Relaxed structures: RaIn2P2

In RaIn2P2, one In atom in 12 was replaced by Ga, Cd or Pb. All runs used one cell of 30 atoms, in which the atoms and the lattice relaxed.

RaIn2P2 (P63/mmc), relaxed in r2SCAN (VASP):
{"group": "P6_3/mmc", "cell": {"a": 4.225, "c": 18.801}, "sites": [["In", "4f", "1/3", "2/3", 0.6757], ["P", "4f", "1/3", "2/3", 0.1182], ["Ra", "2a", 0, 0, 0]]}

RaIn2P2 (P63/mmc), relaxed in PBEsol (VASP):
{"group": "P6_3/mmc", "cell": {"a": 4.202, "c": 18.512}, "sites": [["In", "4f", "1/3", "2/3", 0.1751], ["P", "4f", "1/3", "2/3", 0.6175], ["Ra", "2a", 0, 0, 0]]}

Ga substituting for In in RaIn2P2 (P63/mmc), 1 in 12, relaxed in r2SCAN (VASP):
{"group": "P31m", "cell": {"a": 7.286, "c": 18.738}, "sites": [["Ga", "1a", 0, 0, 0.8273], ["In", "1a", 0, 0, 0.6841], ["In", "2b", "1/3", "2/3", 0.6755], ["In", "2b", "1/3", "2/3", 0.823], ["In", "3c", 0, 0.6671, 0.3242], ["In", "3c", 0, 0.6676, 0.1753], ["P", "1a", 0, 0, 0.1163], ["P", "1a", 0, 0, 0.3825], ["P", "2b", "1/3", "2/3", 0.1177], ["P", "2b", "1/3", "2/3", 0.3819], ["P", "3c", 0, 0.67, 0.6204], ["P", "3c", 0, 0.6807, 0.8782], ["Ra", "3c", 0, 0.3341, 0.5014], ["Ra", "3c", 0, 0.3366, 0.9983]]}

Ga substituting for In in RaIn2P2 (P63/mmc), 1 in 12, relaxed in PBEsol (VASP):
{"group": "P31m", "cell": {"a": 7.243, "c": 18.446}, "sites": [["Ga", "1a", 0, 0, 0.1719], ["In", "1a", 0, 0, 0.3166], ["In", "2b", "1/3", "2/3", 0.176], ["In", "2b", "1/3", "2/3", 0.3251], ["In", "3c", 0, 0.3323, 0.8254], ["In", "3c", 0, 0.3328, 0.6751], ["P", "1a", 0, 0, 0.6166], ["P", "1a", 0, 0, 0.8847], ["P", "2b", "1/3", "2/3", 0.6173], ["P", "2b", "1/3", "2/3", 0.8831], ["P", "3c", 0, 0.3195, 0.1211], ["P", "3c", 0, 0.3298, 0.3803], ["Ra", "3c", 0, 0.6632, 0.0019], ["Ra", "3c", 0, 0.6657, 0.4986]]}

Cd substituting for In in RaIn2P2 (P63/mmc), 1 in 12, spin-polarized, relaxed in r2SCAN (VASP):
{"group": "P31m", "cell": {"a": 7.343, "c": 18.698}, "sites": [["Cd", "1a", 0, 0, 0.8298], ["In", "1a", 0, 0, 0.679], ["In", "2b", "1/3", "2/3", 0.6765], ["In", "2b", "1/3", "2/3", 0.8259], ["In", "3c", 0, 0.6662, 0.1745], ["In", "3c", 0, 0.6664, 0.3241], ["P", "1a", 0, 0, 0.1186], ["P", "1a", 0, 0, 0.3814], ["P", "2b", "1/3", "2/3", 0.1176], ["P", "2b", "1/3", "2/3", 0.3817], ["P", "3c", 0, 0.6623, 0.8801], ["P", "3c", 0, 0.6675, 0.6195], ["Ra", "3c", 0, 0.3315, 0.9971], ["Ra", "3c", 0, 0.3332, 0.5006]]}

Cd substituting for In in RaIn2P2 (P63/mmc), 1 in 12, spin-polarized, relaxed in PBEsol (VASP):
{"group": "P31m", "cell": {"a": 7.275, "c": 18.437}, "sites": [["Cd", "1a", 0, 0, 0.1695], ["In", "1a", 0, 0, 0.3194], ["In", "2b", "1/3", "2/3", 0.1739], ["In", "2b", "1/3", "2/3", 0.3244], ["In", "3c", 0, 0.3336, 0.6755], ["In", "3c", 0, 0.3339, 0.826], ["P", "1a", 0, 0, 0.618], ["P", "1a", 0, 0, 0.8823], ["P", "2b", "1/3", "2/3", 0.6175], ["P", "2b", "1/3", "2/3", 0.8834], ["P", "3c", 0, 0.3322, 0.3813], ["P", "3c", 0, 0.3368, 0.1192], ["Ra", "3c", 0, 0.6673, 0.4989], ["Ra", "3c", 0, 0.6687, 0.0032]]}

Pb substituting for In in RaIn2P2 (P63/mmc), 1 in 12, spin-polarized, relaxed in r2SCAN (VASP):
{"group": "P31m", "cell": {"a": 7.354, "c": 18.898}, "sites": [["In", "1a", 0, 0, 0.6675], ["In", "2b", "1/3", "2/3", 0.6763], ["In", "2b", "1/3", "2/3", 0.8252], ["In", "3c", 0, 0.6656, 0.176], ["In", "3c", 0, 0.6664, 0.3239], ["P", "1a", 0, 0, 0.12], ["P", "1a", 0, 0, 0.381], ["P", "2b", "1/3", "2/3", 0.1185], ["P", "2b", "1/3", "2/3", 0.3815], ["P", "3c", 0, 0.6526, 0.8841], ["P", "3c", 0, 0.6646, 0.6171], ["Pb", "1a", 0, 0, 0.825], ["Ra", "3c", 0, 0.3294, 0.0021], ["Ra", "3c", 0, 0.333, 0.498]]}

Pb substituting for In in RaIn2P2 (P63/mmc), 1 in 12, spin-polarized, relaxed in PBEsol (VASP):
{"group": "P31m", "cell": {"a": 7.29, "c": 18.634}, "sites": [["In", "1a", 0, 0, 0.3339], ["In", "2b", "1/3", "2/3", 0.1745], ["In", "2b", "1/3", "2/3", 0.3243], ["In", "3c", 0, 0.3337, 0.6755], ["In", "3c", 0, 0.3346, 0.8244], ["P", "1a", 0, 0, 0.6184], ["P", "1a", 0, 0, 0.8808], ["P", "2b", "1/3", "2/3", 0.6177], ["P", "2b", "1/3", "2/3", 0.8822], ["P", "3c", 0, 0.3356, 0.3835], ["P", "3c", 0, 0.3446, 0.1149], ["Pb", "1a", 0, 0, 0.1758], ["Ra", "3c", 0, 0.6673, 0.5021], ["Ra", "3c", 0, 0.6701, 0.9974]]}
